Relaxed crystal structures

MnZrO4 (P2/c), relaxed in r2SCAN:
{"group": "P2/c", "cell": {"a": 4.77, "b": 5.196, "c": 5.033, "beta": 98.97}, "sites": [["Zr", "2f", 0.5, 0.7204, 0.25], ["Mn", "2e", 0, 0.1637, 0.25], ["O", "4g", 0.231, 0.0794, 0.9841], ["O", "4g", 0.2568, 0.4051, 0.4007]]}

PbZrO4 (P2/c), relaxed in r2SCANh:
{"group": "P2/c", "cell": {"a": 4.98, "b": 5.86, "c": 5.338, "beta": 90.17}, "sites": [["Zr", "2f", 0.5, 0.6757, 0.25], ["Pb", "2e", 0, 0.1788, 0.25], ["O", "4g", 0.2322, 0.1083, 0.9194], ["O", "4g", 0.2792, 0.3994, 0.4276]]}

PdZrO4 (Cmmm), relaxed in r2SCAN:
{"group": "Cmmm", "cell": {"a": 6.596, "b": 6.701, "c": 3.197}, "sites": [["Pd", "2a", 0, 0, 0], ["Zr", "2c", 0.5, 0, 0.5], ["O", "4g", 0.3003, 0, 0], ["O", "4j", 0, 0.1838, 0.5]]}

PdZrO4 (P2/c), relaxed in r2SCAN:
{"group": "P2/c", "cell": {"a": 4.678, "b": 5.645, "c": 5.265, "beta": 93.05}, "sites": [["Zr", "2f", 0.5, 0.6676, 0.25], ["Pd", "2e", 0, 0.1432, 0.25], ["O", "4g", 0.225, 0.1064, 0.9382], ["O", "4g", 0.264, 0.3872, 0.4128]]}

PdO2 (Pbcn), relaxed in r2SCAN:
{"group": "Pbcn", "cell": {"a": 4.495, "b": 5.485, "c": 5.086}, "sites": [["Pd", "4c", 0, 0.1477, 0.25], ["O", "8d", 0.2487, 0.0993, 0.5703]]}

ZrTeO5 (P21/c), relaxed in r2SCAN:
{"group": "P2_1/n", "cell": {"a": 13.203, "b": 4.832, "c": 5.53, "beta": 104.23}, "sites": [["Te", "4e", 0.1484, 0.2804, 0.2876], ["Zr", "4e", 0.1268, 0.7809, 0.7643], ["O", "4e", 0.021, 0.0979, 0.2603], ["O", "4e", 0.11, 0.4358, 0.9716], ["O", "4e", 0.1065, 0.5837, 0.4491], ["O", "4e", 0.2933, 0.4582, 0.3658], ["O", "4e", 0.2941, 0.6147, 0.8908]]}

ZrTeO5 (C2/c), relaxed in r2SCAN:
{"group": "C2/c", "cell": {"a": 8.547, "b": 6.223, "c": 7.372, "beta": 115.44}, "sites": [["Zr", "4e", 0, 0.4632, 0.25], ["Te", "4a", 0, 0, 0], ["O", "4e", 0, 0.1014, 0.25], ["O", "8f", 0.012, 0.3028, 0.9667], ["O", "8f", 0.2407, 0.0226, 0.6251]]}

PbZrO4 (Cmmm), relaxed in r2SCAN:
{"group": "Cmmm", "cell": {"a": 6.974, "b": 7.015, "c": 3.304}, "sites": [["Pb", "2a", 0, 0, 0], ["Zr", "2c", 0.5, 0, 0.5], ["O", "4g", 0.3125, 0, 0], ["O", "4j", 0, 0.1998, 0.5]]}

Pb2ZrO6 (Pbcn), relaxed in r2SCAN:
{"group": "Pbcn", "cell": {"a": 15.028, "b": 5.898, "c": 5.401}, "sites": [["Zr", "4c", 0, 0.1736, 0.25], ["Pb", "8d", 0.1659, 0.3202, 0.7501], ["O", "8d", 0.09, 0.3891, 0.4132], ["O", "8d", 0.0719, 0.1032, 0.9275], ["O", "8d", 0.2528, 0.0887, 0.5659]]}

PbZrO4 (P21), relaxed in r2SCAN:
{"group": "P2_1", "cell": {"a": 5.26, "b": 5.149, "c": 5.655, "beta": 94.74}, "sites": [["Zr", "2a", 0.2665, 0.04, 0.9715], ["Pb", "2a", 0.7432, 1.0017, 0.553], ["O", "2a", 0.0447, 0.2979, 0.1336], ["O", "2a", 0.9168, 0.717, 0.351], ["O", "2a", 0.4349, 0.7395, 0.1689], ["O", "2a", 0.5368, 0.2491, 0.2993]]}

PbZrO4 (Pc), relaxed in r2SCAN:
{"group": "Pc", "cell": {"a": 5.27, "b": 5.179, "c": 5.564, "beta": 95}, "sites": [["Zr", "2a", 0.275, 0.7752, 0.208], ["Pb", "2a", 0.7474, 0.7361, 0.792], ["O", "2a", 0.0669, 0.0264, 0.396], ["O", "2a", 0.9372, 0.4367, 0.6217], ["O", "2a", 0.4219, 0.4651, 0.4111], ["O", "2a", 0.5341, 0.9722, 0.5288]]}
